Relaxed structures: Im-3m Mo(110) on P63/mmc Pt2Si3(0001)

15 cells of Mo(110) on 8 of Pt2Si3(0001), with [3-3-5] along [5-4-10]; the film is strained by +1.2% and −0.9% in the plane and −0.1% along its normal. The learned potential PET-MAD placed the film on the substrate, for up to three pairs of terminations. DFT then relaxed up to 6 Å on each side of the interface, with the rest of the substrate held and the rest of the film rigid, and the same atoms of each slab alone.

The interface (Mo90Pt32Si48), relaxed in r2SCAN+rVV10:
170
Lattice="-1.9513 10.1392 0 -9.7565 -3.3798 0 0 0 36" pbc="T T F"
Si -7.797 -2.232 6.506
Si -9.748 1.148 6.506
Si -5.846 1.148 6.506
Si -1.943 1.148 6.506
Si -7.797 4.528 6.506
Si -3.895 4.528 6.506
Si -5.846 7.907 6.506
Si -1.943 7.907 6.506
Pt -9.748 -1.106 7.183
Pt -5.846 -1.106 7.183
Pt -7.797 2.274 7.183
Pt -3.894 2.274 7.183
Pt -9.748 5.654 7.183
Pt -5.846 5.654 7.183
Pt -1.943 5.654 7.183
Pt -3.894 9.034 7.183
Si -9.752 -3.364 8.429
Si -7.8 0.016 8.429
Si -3.898 0.016 8.429
Si -9.752 3.395 8.429
Si -5.849 3.395 8.429
Si -1.946 3.395 8.429
Si -7.8 6.775 8.429
Si -3.898 6.775 8.429
Pt -9.765 -1.127 9.9
Pt -5.862 -1.127 9.9
Pt -7.814 2.253 9.9
Pt -3.911 2.253 9.9
Pt -9.765 5.633 9.9
Pt -5.862 5.632 9.9
Pt -1.96 5.633 9.9
Pt -3.911 9.012 9.9
Si -7.812 -2.252 10.765
Si -9.764 1.127 10.765
Si -5.861 1.127 10.765
Si -1.959 1.127 10.765
Si -7.812 4.507 10.765
Si -3.91 4.507 10.765
Si -5.861 7.887 10.765
Si -1.959 7.887 10.765
Si -5.83 -1.306 12.285
Si -9.766 -1.137 12.292
Si -7.754 2.176 12.3
Si -3.934 2.195 12.287
Si -9.753 5.533 12.289
Si -5.798 5.612 12.314
Si -1.931 5.641 12.345
Si -3.907 9.036 12.37
Pt -7.852 -2.378 13.105
Pt -5.822 0.884 13.053
Pt -3.867 4.407 13.141
Pt -9.701 1.087 13.204
Pt -7.726 4.426 13.152
Pt -1.961 1.206 13.25
Pt -5.812 7.795 13.312
Pt -1.937 7.901 13.302
Si -7.901 6.67 14.162
Si -7.781 0.078 14.441
Si -9.761 3.402 14.369
Si -3.864 0.226 14.528
Si -5.819 3.608 14.514
Si -0.033 0.156 14.613
Si -3.851 6.91 14.551
Si -1.934 3.398 14.713
Pt -5.885 1.462 15.596
Pt -7.806 -2.046 15.782
Pt -3.781 4.768 15.842
Pt -9.925 1.463 15.935
Pt -8.178 4.623 15.886
Pt -1.888 1.207 16.1
Pt -2.716 8.491 16.126
Pt -6.973 7.364 16.221
Si -5.167 8.872 16.305
Si -10.121 5.763 16.482
Si -1.991 6.196 16.498
Si -3.989 2.481 16.574
Si -9.613 -0.773 16.678
Si -6.19 -0.585 16.697
Si -7.779 2.367 16.691
Si -5.983 5.195 16.691
Mo -9.964 3.66 18.387
Mo -6.058 1.375 18.463
Mo -1.835 4.334 18.479
Mo -8.46 6.416 18.477
Mo -4.128 9.339 18.534
Mo -7.746 -1.356 18.593
Mo -8.866 1.096 18.594
Mo -7.258 3.93 18.61
Mo -4.497 4.144 18.593
Mo -3.002 6.878 18.644
Mo -4.814 -1.121 18.663
Mo -3.34 1.595 18.727
Mo -11.206 6.083 18.665
Mo -5.649 6.644 18.688
Mo -0.718 1.765 18.757
Mo -6.868 0.042 20.744
Mo -10.786 2.28 20.688
Mo -8.056 2.515 20.726
Mo -9.222 4.982 20.721
Mo -8.428 -2.668 20.8
Mo -9.62 -0.187 20.802
Mo -4.15 0.267 20.82
Mo -5.344 2.742 20.769
Mo -2.587 2.985 20.794
Mo -6.489 5.245 20.775
Mo -3.754 5.424 20.79
Mo -7.682 7.692 20.761
Mo -4.911 7.931 20.845
Mo -2.179 8.133 20.76
Mo -1.409 0.453 20.877
Mo -7.656 -1.315 22.987
Mo -4.939 -1.094 22.999
Mo -8.827 1.172 22.971
Mo -6.104 1.393 22.98
Mo -3.376 1.614 23.004
Mo -0.631 1.853 23.014
Mo -10.001 3.64 22.961
Mo -7.281 3.862 22.985
Mo -4.541 4.088 22.988
Mo -1.803 4.318 22.992
Mo -11.146 6.109 23.007
Mo -8.439 6.336 22.983
Mo -5.717 6.562 22.999
Mo -2.957 6.78 22.999
Mo -4.137 9.263 23.015
Mo -8.438 -2.672 25.208
Mo -9.609 -0.193 25.208
Mo -6.877 0.032 25.208
Mo -4.145 0.257 25.208
Mo -1.413 0.482 25.208
Mo -10.779 2.285 25.208
Mo -8.048 2.51 25.208
Mo -5.316 2.736 25.208
Mo -2.584 2.961 25.208
Mo -9.218 4.989 25.208
Mo -6.487 5.214 25.208
Mo -3.755 5.439 25.208
Mo -7.657 7.692 25.208
Mo -4.926 7.918 25.208
Mo -2.194 8.143 25.208
Mo -7.658 -1.32 27.434
Mo -4.926 -1.095 27.434
Mo -8.829 1.158 27.434
Mo -6.097 1.383 27.434
Mo -3.365 1.609 27.434
Mo -0.633 1.834 27.434
Mo -9.999 3.637 27.434
Mo -7.268 3.862 27.434
Mo -4.536 4.087 27.434
Mo -1.804 4.313 27.434
Mo -11.17 6.115 27.434
Mo -8.438 6.34 27.434
Mo -5.707 6.566 27.434
Mo -2.975 6.791 27.434
Mo -4.146 9.27 27.434
Mo -8.44 -2.669 29.542
Mo -9.611 -0.19 29.542
Mo -6.879 0.035 29.542
Mo -4.147 0.26 29.542
Mo -1.415 0.486 29.542
Mo -10.781 2.288 29.542
Mo -8.05 2.514 29.542
Mo -5.318 2.739 29.542
Mo -2.586 2.964 29.542
Mo -9.221 4.992 29.542
Mo -6.489 5.217 29.542
Mo -3.757 5.443 29.542
Mo -7.659 7.696 29.542
Mo -4.928 7.921 29.542
Mo -2.196 8.146 29.542

The strained slab of Im-3m Mo(110) alone (Mo90), relaxed in r2SCAN+rVV10:
90
Lattice="-1.9513 10.1392 0 -9.7565 -3.3798 0 0 0 24" pbc="T T F"
Mo -7.664 -1.339 6.559
Mo -4.932 -1.115 6.559
Mo -8.834 1.139 6.558
Mo -6.103 1.364 6.558
Mo -3.371 1.588 6.56
Mo -0.638 1.815 6.558
Mo -10.004 3.618 6.559
Mo -7.272 3.843 6.558
Mo -4.541 4.069 6.559
Mo -1.809 4.294 6.559
Mo -11.176 6.096 6.559
Mo -8.443 6.322 6.56
Mo -5.711 6.546 6.558
Mo -2.98 6.773 6.559
Mo -4.151 9.25 6.558
Mo -8.444 -2.691 8.661
Mo -9.614 -0.213 8.661
Mo -6.883 0.012 8.661
Mo -4.15 0.238 8.661
Mo -1.419 0.463 8.661
Mo -10.785 2.266 8.661
Mo -8.053 2.491 8.66
Mo -5.322 2.716 8.66
Mo -2.59 2.942 8.66
Mo -9.224 4.97 8.661
Mo -6.492 5.195 8.661
Mo -3.761 5.42 8.661
Mo -7.663 7.673 8.661
Mo -4.931 7.898 8.661
Mo -2.2 8.124 8.661
Mo -7.663 -1.34 10.885
Mo -4.932 -1.115 10.886
Mo -8.834 1.139 10.886
Mo -6.103 1.364 10.886
Mo -3.371 1.589 10.886
Mo -0.639 1.815 10.886
Mo -10.005 3.617 10.886
Mo -7.273 3.843 10.886
Mo -4.541 4.068 10.886
Mo -1.809 4.293 10.886
Mo -11.176 6.096 10.885
Mo -8.444 6.321 10.885
Mo -5.712 6.546 10.886
Mo -2.98 6.772 10.886
Mo -4.151 9.25 10.886
Mo -8.443 -2.691 13.104
Mo -9.614 -0.213 13.104
Mo -6.882 0.012 13.104
Mo -4.151 0.238 13.104
Mo -1.419 0.463 13.104
Mo -10.785 2.265 13.104
Mo -8.053 2.491 13.104
Mo -5.321 2.716 13.104
Mo -2.59 2.941 13.104
Mo -9.224 4.969 13.104
Mo -6.492 5.195 13.104
Mo -3.76 5.42 13.104
Mo -7.663 7.673 13.104
Mo -4.931 7.898 13.104
Mo -2.199 8.124 13.104
Mo -7.663 -1.34 15.33
Mo -4.932 -1.114 15.33
Mo -8.834 1.139 15.33
Mo -6.102 1.364 15.33
Mo -3.371 1.589 15.33
Mo -0.639 1.815 15.33
Mo -10.005 3.617 15.33
Mo -7.273 3.842 15.33
Mo -4.541 4.068 15.33
Mo -1.809 4.293 15.33
Mo -11.176 6.096 15.33
Mo -8.444 6.321 15.33
Mo -5.712 6.546 15.33
Mo -2.98 6.772 15.33
Mo -4.151 9.25 15.33
Mo -8.446 -2.688 17.438
Mo -9.616 -0.21 17.438
Mo -6.885 0.015 17.438
Mo -4.153 0.241 17.438
Mo -1.421 0.466 17.438
Mo -10.787 2.269 17.438
Mo -8.055 2.494 17.438
Mo -5.324 2.719 17.438
Mo -2.592 2.945 17.438
Mo -9.226 4.973 17.438
Mo -6.494 5.198 17.438
Mo -3.762 5.423 17.438
Mo -7.665 7.676 17.438
Mo -4.933 7.902 17.438
Mo -2.201 8.127 17.438

The interface (Mo90Pt32Si48), relaxed in r2SCAN+rVV10:
170
Lattice="-1.9513 10.1392 0 -9.7565 -3.3798 0 0 0 36" pbc="T T F"
Pt -7.816 -2.249 6.504
Pt -9.767 1.131 6.504
Pt -5.864 1.131 6.504
Pt -1.962 1.131 6.504
Pt -7.816 4.511 6.504
Pt -3.913 4.511 6.504
Pt -5.864 7.891 6.504
Pt -1.962 7.891 6.504
Si -9.767 -1.123 7.101
Si -5.865 -1.123 7.101
Si -7.816 2.257 7.101
Si -3.913 2.257 7.101
Si -9.767 5.636 7.101
Si -5.865 5.636 7.101
Si -1.962 5.636 7.101
Si -3.913 9.016 7.101
Si -7.813 -2.246 8.836
Si -9.764 1.134 8.836
Si -5.861 1.134 8.836
Si -1.959 1.134 8.836
Si -7.813 4.514 8.836
Si -3.91 4.514 8.836
Si -5.861 7.894 8.836
Si -1.959 7.894 8.836
Pt -9.764 -1.119 9.583
Pt -5.862 -1.119 9.583
Pt -7.813 2.261 9.583
Pt -3.91 2.261 9.583
Pt -9.764 5.641 9.583
Pt -5.862 5.641 9.583
Pt -1.959 5.641 9.583
Pt -3.91 9.021 9.583
Si -7.811 0.006 10.943
Si -3.908 0.006 10.943
Si -0.006 0.006 10.943
Si -9.762 3.386 10.943
Si -5.86 3.386 10.943
Si -1.957 3.386 10.943
Si -7.811 6.766 10.943
Si -3.908 6.766 10.943
Pt -9.724 -1.146 12.243
Pt -5.843 -1.135 12.291
Pt -7.775 2.252 12.302
Pt -9.746 5.624 12.291
Pt -3.886 8.985 12.3
Pt -3.934 2.298 12.351
Pt -5.87 5.639 12.356
Pt -2.01 5.633 12.351
Si -9.771 1.13 13.049
Si -1.962 1.135 13.048
Si -7.787 -2.266 13.143
Si -5.842 1.101 13.181
Si -7.81 4.5 13.171
Si -5.852 7.89 13.167
Si -1.924 7.883 13.181
Si -3.949 4.529 13.29
Si -9.721 -1.151 14.595
Si -5.863 -1.135 14.681
Si -7.802 2.21 14.683
Si -9.758 5.638 14.681
Si -3.864 9.026 14.68
Si -3.951 2.334 14.791
Si -5.856 5.631 14.799
Si -2.051 5.627 14.79
Pt -9.782 1.085 15.452
Pt -1.93 1.162 15.451
Pt -7.802 -2.26 15.646
Pt -7.851 4.487 15.631
Pt -5.861 7.932 15.624
Pt -5.869 1.063 15.681
Pt -1.909 7.922 15.681
Pt -3.996 4.553 15.961
Si -3.762 0.05 16.532
Si -9.735 3.227 16.533
Si -1.859 3.321 16.52
Si -7.823 6.769 16.541
Si -7.979 -0.053 16.645
Si -0.046 0.165 16.644
Si -6.136 3.172 16.672
Si -3.869 7.101 16.676
Mo -9.797 0.772 18.426
Mo -1.676 1.32 18.424
Mo -8.64 -1.783 18.516
Mo -5.882 -1.561 18.494
Mo -9.407 5.852 18.492
Mo -6.975 1.01 18.609
Mo -4.372 1.148 18.643
Mo -10.999 3.19 18.641
Mo -8.174 3.492 18.572
Mo -5.174 8.691 18.57
Mo -2.423 8.896 18.606
Mo -2.744 3.824 18.711
Mo -6.657 6.077 18.669
Mo -5.373 3.68 18.83
Mo -3.938 6.171 18.827
Mo -9.427 -3.146 20.719
Mo -7.856 -0.425 20.721
Mo -5.124 -0.228 20.742
Mo -2.382 0.002 20.738
Mo -9.012 2.04 20.739
Mo -0.786 2.692 20.722
Mo -10.183 4.529 20.739
Mo -8.652 7.233 20.676
Mo -3.52 2.459 20.835
Mo -7.469 4.756 20.779
Mo -1.953 5.177 20.834
Mo -5.915 7.448 20.778
Mo -6.299 2.275 20.857
Mo -3.182 7.674 20.855
Mo -4.721 4.964 20.953
Mo -8.615 -1.801 22.963
Mo -5.909 -1.567 22.978
Mo -9.79 0.677 22.982
Mo -7.071 0.894 22.986
Mo -4.333 1.123 23.002
Mo -1.592 1.356 22.982
Mo -10.959 3.168 23.002
Mo -8.263 3.389 22.996
Mo -5.513 3.601 23.035
Mo -2.747 3.824 23.013
Mo -9.416 5.877 22.977
Mo -6.712 6.113 23.003
Mo -3.938 6.33 23.034
Mo -5.128 8.817 22.996
Mo -2.372 9.032 22.985
Mo -9.408 -3.146 25.212
Mo -7.847 -0.442 25.212
Mo -5.115 -0.217 25.212
Mo -2.384 0.009 25.212
Mo -9.018 2.037 25.212
Mo -6.286 2.262 25.212
Mo -3.554 2.487 25.212
Mo -0.822 2.712 25.212
Mo -10.189 4.515 25.212
Mo -7.457 4.74 25.212
Mo -4.725 4.966 25.212
Mo -1.993 5.191 25.212
Mo -8.628 7.219 25.212
Mo -5.896 7.444 25.212
Mo -3.164 7.67 25.212
Mo -8.628 -1.794 27.438
Mo -5.896 -1.569 27.438
Mo -9.799 0.685 27.438
Mo -7.067 0.91 27.438
Mo -4.335 1.135 27.438
Mo -1.603 1.36 27.438
Mo -10.97 3.163 27.438
Mo -8.238 3.388 27.438
Mo -5.506 3.614 27.438
Mo -2.774 3.839 27.438
Mo -9.409 5.867 27.438
Mo -6.677 6.092 27.438
Mo -3.945 6.317 27.438
Mo -5.116 8.796 27.438
Mo -2.384 9.021 27.438
Mo -9.41 -3.142 29.545
Mo -7.849 -0.439 29.545
Mo -5.117 -0.213 29.545
Mo -2.386 0.012 29.545
Mo -9.02 2.04 29.545
Mo -6.288 2.265 29.545
Mo -3.556 2.49 29.545
Mo -0.825 2.716 29.545
Mo -10.191 4.518 29.545
Mo -7.459 4.744 29.545
Mo -4.727 4.969 29.545
Mo -1.995 5.194 29.545
Mo -8.63 7.222 29.545
Mo -5.898 7.447 29.545
Mo -3.166 7.673 29.545

The interface (Mo90Pt32Si48), relaxed in r2SCAN+rVV10:
170
Lattice="-1.9513 10.1392 0 -9.7565 -3.3798 0 0 0 38.4" pbc="T T F"
Si -7.811 0.006 7.58
Si -3.909 0.006 7.58
Si -0.006 0.005 7.58
Si -9.763 3.385 7.58
Si -5.86 3.385 7.58
Si -1.958 3.385 7.58
Si -7.812 6.765 7.58
Si -3.909 6.765 7.58
Pt -9.763 -1.121 8.372
Pt -5.86 -1.121 8.372
Pt -7.811 2.259 8.372
Pt -3.909 2.259 8.372
Pt -9.763 5.638 8.372
Pt -5.86 5.638 8.372
Pt -1.958 5.638 8.372
Pt -3.909 9.018 8.372
Si -7.811 -2.249 9.319
Si -9.763 1.131 9.319
Si -5.86 1.131 9.319
Si -1.957 1.131 9.319
Si -7.811 4.511 9.319
Si -3.909 4.511 9.319
Si -5.86 7.891 9.319
Si -1.957 7.891 9.319
Si -9.754 -1.129 10.872
Si -5.852 -1.129 10.872
Si -7.803 2.251 10.872
Si -3.9 2.251 10.872
Si -9.754 5.631 10.872
Si -5.852 5.631 10.872
Si -1.949 5.631 10.872
Si -3.9 9.011 10.872
Pt -7.803 -2.255 11.722
Pt -9.754 1.125 11.722
Pt -5.852 1.125 11.722
Pt -1.949 1.125 11.722
Pt -7.803 4.504 11.722
Pt -3.9 4.504 11.722
Pt -5.852 7.884 11.722
Pt -1.949 7.884 11.722
Si -7.843 -0.028 13.026
Si -3.938 0.007 12.999
Si -0.029 -0.001 13.025
Si -5.858 3.411 13.04
Si -1.97 3.364 13.044
Si -3.922 6.778 13.042
Si -7.818 6.766 13.062
Si -9.739 3.352 13.24
Pt -7.858 -2.271 14.425
Pt -6.038 1.207 14.355
Pt -3.917 4.535 14.423
Pt -2.007 7.922 14.428
Pt -9.768 1.025 14.502
Pt -2.188 1.176 14.475
Pt -7.748 4.514 14.505
Pt -5.999 7.993 14.461
Si -9.869 -1.255 15.333
Si -9.756 5.611 15.281
Si -1.939 5.641 15.268
Si -5.822 5.735 15.339
Si -3.976 9.04 15.313
Si -5.989 -0.942 15.364
Si -7.868 2.255 15.411
Si -4.18 2.267 15.38
Si -7.782 -2.281 16.875
Si -3.864 4.513 16.867
Si -1.975 7.89 16.864
Si -9.897 0.82 17.041
Si -2.203 1.118 16.966
Si -7.665 4.714 17.038
Si -5.946 8.037 16.952
Pt -9.857 -1.499 17.74
Pt -5.948 -1.057 17.716
Pt -4.058 2.33 17.734
Pt -8.38 2.536 17.709
Pt -9.78 5.622 17.673
Pt -1.939 5.643 17.656
Pt -5.635 5.832 17.742
Pt -3.905 9.004 17.705
Si -6.264 1.327 18.102
Mo -1.873 7.79 19.691
Mo -3.823 -0.103 19.76
Mo -1.058 0.176 19.909
Mo -2.187 2.591 19.889
Mo -3.517 4.997 19.852
Mo -10.044 7.225 19.885
Mo -7.3 7.268 19.875
Mo -4.622 7.497 19.892
Mo -10.359 1.915 19.954
Mo -8.846 4.54 19.96
Mo -6.227 4.745 20.041
Mo -9.233 -0.463 20.06
Mo -6.534 -0.306 20.149
Mo -7.664 2.099 20.201
Mo -5.005 2.332 20.162
Mo -10.842 5.758 22.031
Mo -2.653 6.418 22.026
Mo -3.805 8.895 22.033
Mo -4.559 -1.501 22.056
Mo -2.987 1.224 22.068
Mo -0.284 1.476 22.118
Mo -9.712 3.292 22.107
Mo -1.489 3.956 22.095
Mo -8.123 5.974 22.089
Mo -5.375 6.173 22.099
Mo -7.311 -1.711 22.16
Mo -5.721 0.983 22.239
Mo -4.179 3.714 22.155
Mo -8.506 0.796 22.255
Mo -6.943 3.493 22.25
Mo -9.288 -0.579 24.349
Mo -3.781 -0.136 24.33
Mo -1.079 0.095 24.304
Mo -10.467 1.926 24.34
Mo -2.24 2.581 24.322
Mo -8.908 4.628 24.337
Mo -6.147 4.859 24.341
Mo -3.418 5.077 24.319
Mo -10.062 7.083 24.321
Mo -7.309 7.311 24.321
Mo -4.583 7.549 24.3
Mo -1.87 7.774 24.302
Mo -6.527 -0.361 24.362
Mo -7.725 2.145 24.372
Mo -4.959 2.357 24.363
Mo -7.323 -1.694 26.552
Mo -4.591 -1.469 26.552
Mo -8.493 0.784 26.552
Mo -5.762 1.01 26.552
Mo -3.03 1.235 26.552
Mo -0.298 1.46 26.552
Mo -9.664 3.263 26.552
Mo -6.932 3.488 26.552
Mo -4.2 3.713 26.552
Mo -1.469 3.939 26.552
Mo -10.835 5.741 26.552
Mo -8.103 5.967 26.552
Mo -5.371 6.192 26.552
Mo -2.639 6.417 26.552
Mo -3.81 8.896 26.552
Mo -9.274 -0.568 28.778
Mo -6.543 -0.342 28.778
Mo -3.811 -0.117 28.778
Mo -1.079 0.108 28.778
Mo -10.445 1.911 28.778
Mo -7.713 2.136 28.778
Mo -4.982 2.361 28.778
Mo -2.25 2.587 28.778
Mo -8.884 4.614 28.778
Mo -6.152 4.84 28.778
Mo -3.421 5.065 28.778
Mo -10.055 7.093 28.778
Mo -7.323 7.318 28.778
Mo -4.591 7.544 28.778
Mo -1.859 7.769 28.778
Mo -7.325 -1.691 30.886
Mo -4.593 -1.466 30.886
Mo -8.495 0.788 30.886
Mo -5.764 1.013 30.886
Mo -3.032 1.238 30.886
Mo -0.3 1.464 30.886
Mo -9.666 3.266 30.886
Mo -6.934 3.491 30.886
Mo -4.203 3.717 30.886
Mo -1.471 3.942 30.886
Mo -10.837 5.745 30.886
Mo -8.105 5.97 30.886
Mo -5.373 6.195 30.886
Mo -2.642 6.42 30.886
Mo -3.812 8.899 30.886
